Relaxed structures: Fm-3m TiN(100) on P63/mmc NbSe2(0001)

8 cells of TiN(100) on 7 of NbSe2(0001), with [01-1] along [1-100]; the film is strained by +1.4% and +0.3% in the plane and −0.1% along its normal. The learned potential PET-MAD placed the film on the substrate, for up to three pairs of terminations. DFT then relaxed up to 6 Å on each side of the interface, with the rest of the substrate held and the rest of the film rigid, and the same atoms of each slab alone.

The interface (48 N, 14 Nb, 28 Se and 48 Ti atoms), relaxed in r2SCAN+rVV10:
138
Lattice="0 6.0043 0 -12.1331 -3.0021 0 0 0 35.84" pbc="T T F"
Se -8.675 -1 6.537
Se -5.209 -1 6.537
Se -10.409 2.002 6.537
Se -6.942 2.002 6.537
Se -3.475 2.002 6.537
Se -0.009 2.002 6.537
Se -1.742 5.004 6.537
Nb -10.405 0.002 8.204
Nb -6.939 0.002 8.204
Nb -3.472 0.002 8.204
Nb -0.006 0.002 8.204
Nb -8.672 3.004 8.204
Nb -5.206 3.004 8.204
Nb -1.739 3.004 8.204
Se -8.672 -0.996 9.853
Se -5.206 -0.995 9.853
Se -10.406 2.007 9.853
Se -6.939 2.007 9.853
Se -3.472 2.007 9.853
Se -0.006 2.007 9.853
Se -1.739 5.009 9.853
Se -10.406 -2.001 12.826
Se -12.127 0.962 12.809
Se -8.655 0.962 12.8
Se -5.17 0.976 12.797
Se -1.714 1 12.825
Se -6.951 3.979 12.797
Se -3.467 3.964 12.8
Nb -6.906 -0.023 14.428
Nb -3.446 -0.049 14.428
Nb -12.127 2.948 14.44
Nb -8.676 2.953 14.429
Nb -5.216 2.979 14.427
Nb -10.388 0.008 14.472
Nb -1.733 3.01 14.47
Se -10.414 -2.034 16.105
Se -12.129 1.001 16.137
Se -8.58 0.988 16.112
Se -5.13 0.979 16.091
Se -1.706 0.969 16.105
Se -6.99 3.981 16.091
Se -3.542 3.99 16.11
Ti -10.582 -2.031 18.782
N -12.121 -0.543 18.81
N -9.096 -0.535 18.796
N -6.057 -0.527 18.784
N -3.016 -0.519 18.797
Ti -10.643 0.971 18.819
Ti -7.652 0.973 18.779
Ti -4.604 0.973 18.771
Ti -1.528 0.97 18.782
N -12.121 2.491 18.813
N -9.093 2.483 18.797
N -6.053 2.475 18.784
N -3.014 2.467 18.796
Ti -7.506 3.975 18.771
Ti -4.457 3.976 18.779
Ti -1.466 3.973 18.818
N -10.601 -2.031 20.846
N -10.607 0.971 20.826
N -7.576 0.971 20.823
N -4.544 0.971 20.831
N -1.509 0.971 20.846
N -7.566 3.973 20.831
N -4.534 3.973 20.823
N -1.503 3.973 20.826
Ti -12.121 -0.546 20.875
Ti -9.084 -0.54 20.866
Ti -6.055 -0.531 20.857
Ti -3.026 -0.523 20.865
Ti -12.122 2.486 20.873
Ti -9.084 2.48 20.864
Ti -6.055 2.47 20.856
Ti -3.025 2.462 20.865
Ti -10.601 -2.032 22.948
Ti -10.606 0.969 22.939
Ti -7.575 0.97 22.939
Ti -4.544 0.97 22.941
Ti -1.508 0.97 22.948
Ti -7.565 3.972 22.941
Ti -4.534 3.972 22.939
Ti -1.504 3.972 22.94
N -12.122 -0.532 22.987
N -9.086 -0.532 22.983
N -6.054 -0.531 22.979
N -3.022 -0.531 22.983
N -12.121 2.471 22.987
N -9.087 2.471 22.983
N -6.055 2.471 22.98
N -3.023 2.471 22.983
N -10.603 -2.032 25.057
Ti -12.122 -0.53 25.085
Ti -9.089 -0.53 25.085
Ti -6.056 -0.53 25.085
Ti -3.022 -0.53 25.085
N -10.603 0.97 25.057
N -7.569 0.97 25.057
N -4.536 0.97 25.057
N -1.503 0.97 25.057
Ti -12.122 2.472 25.085
Ti -9.089 2.472 25.085
Ti -6.056 2.472 25.085
Ti -3.022 2.472 25.085
N -7.569 3.972 25.057
N -4.536 3.972 25.057
N -1.503 3.972 25.057
Ti -10.604 -2.033 27.16
N -12.119 -0.532 27.18
N -9.086 -0.532 27.18
N -6.052 -0.532 27.18
N -3.019 -0.532 27.18
Ti -10.604 0.969 27.16
Ti -7.571 0.969 27.16
Ti -4.538 0.969 27.16
Ti -1.504 0.969 27.16
N -12.119 2.471 27.18
N -9.086 2.471 27.18
N -6.052 2.471 27.18
N -3.019 2.471 27.18
Ti -7.571 3.971 27.16
Ti -4.538 3.971 27.16
Ti -1.504 3.971 27.16
Ti -12.119 -0.532 29.152
Ti -9.085 -0.532 29.152
Ti -6.052 -0.532 29.152
Ti -3.019 -0.532 29.152
Ti -12.119 2.47 29.152
Ti -9.085 2.47 29.152
Ti -6.052 2.47 29.152
Ti -3.019 2.47 29.152
N -10.601 -2.031 29.326
N -10.601 0.971 29.326
N -7.567 0.971 29.326
N -4.534 0.971 29.326
N -1.501 0.971 29.326
N -7.567 3.973 29.326
N -4.534 3.973 29.326
N -1.501 3.973 29.326

The strained slab of Fm-3m TiN(100) alone (48 N and 48 Ti atoms), relaxed in r2SCAN+rVV10:
96
Lattice="0 6.0043 0 -12.1331 -3.0021 0 0 0 24" pbc="T T F"
N -12.12 -0.54 6.699
N -9.086 -0.54 6.699
N -6.053 -0.54 6.698
N -3.02 -0.54 6.699
N -12.12 2.462 6.698
N -9.086 2.462 6.698
N -6.053 2.462 6.699
N -3.02 2.462 6.698
Ti -10.603 -2.041 6.864
Ti -10.604 0.961 6.864
Ti -7.57 0.961 6.864
Ti -4.537 0.961 6.864
Ti -1.503 0.961 6.864
Ti -7.57 3.963 6.864
Ti -4.537 3.963 6.864
Ti -1.504 3.963 6.864
N -10.603 -2.041 8.832
N -10.603 0.961 8.832
N -7.57 0.961 8.832
N -4.537 0.961 8.832
N -1.504 0.961 8.832
N -7.57 3.963 8.832
N -4.537 3.963 8.832
N -1.503 3.963 8.832
Ti -12.12 -0.54 8.864
Ti -9.087 -0.54 8.864
Ti -6.053 -0.54 8.864
Ti -3.02 -0.54 8.864
Ti -12.12 2.462 8.864
Ti -9.087 2.462 8.864
Ti -6.053 2.462 8.864
Ti -3.02 2.462 8.864
Ti -10.603 -2.041 10.922
Ti -10.603 0.961 10.921
Ti -7.57 0.961 10.922
Ti -4.537 0.961 10.922
Ti -1.503 0.961 10.922
Ti -7.569 3.963 10.922
Ti -4.537 3.964 10.922
Ti -1.503 3.962 10.922
N -12.119 -0.54 10.973
N -9.086 -0.54 10.973
N -6.053 -0.54 10.973
N -3.019 -0.54 10.973
N -12.12 2.462 10.973
N -9.086 2.462 10.973
N -6.053 2.462 10.973
N -3.02 2.462 10.973
N -10.602 -2.041 13.041
N -10.602 0.961 13.041
N -7.569 0.961 13.041
N -4.535 0.961 13.041
N -1.502 0.961 13.041
N -7.569 3.963 13.041
N -4.535 3.963 13.041
N -1.502 3.963 13.041
Ti -12.121 -0.539 13.069
Ti -9.088 -0.539 13.069
Ti -6.054 -0.539 13.069
Ti -3.021 -0.539 13.069
Ti -12.121 2.463 13.069
Ti -9.088 2.463 13.069
Ti -6.054 2.463 13.069
Ti -3.021 2.463 13.069
Ti -10.603 -2.042 15.144
Ti -10.603 0.96 15.144
Ti -7.57 0.96 15.144
Ti -4.537 0.96 15.144
Ti -1.503 0.96 15.144
Ti -7.57 3.962 15.144
Ti -4.537 3.962 15.144
Ti -1.503 3.962 15.144
N -12.118 -0.541 15.164
N -9.085 -0.541 15.164
N -6.051 -0.541 15.164
N -3.018 -0.541 15.164
N -12.118 2.461 15.164
N -9.085 2.461 15.164
N -6.051 2.461 15.164
N -3.018 2.461 15.164
Ti -12.118 -0.541 17.137
Ti -9.085 -0.541 17.137
Ti -6.051 -0.541 17.137
Ti -3.018 -0.541 17.137
Ti -12.118 2.461 17.137
Ti -9.085 2.461 17.137
Ti -6.051 2.461 17.137
Ti -3.018 2.461 17.137
N -10.6 -2.041 17.31
N -10.6 0.962 17.31
N -7.566 0.962 17.31
N -4.533 0.962 17.31
N -1.5 0.962 17.31
N -7.566 3.964 17.31
N -4.533 3.964 17.31
N -1.5 3.964 17.31
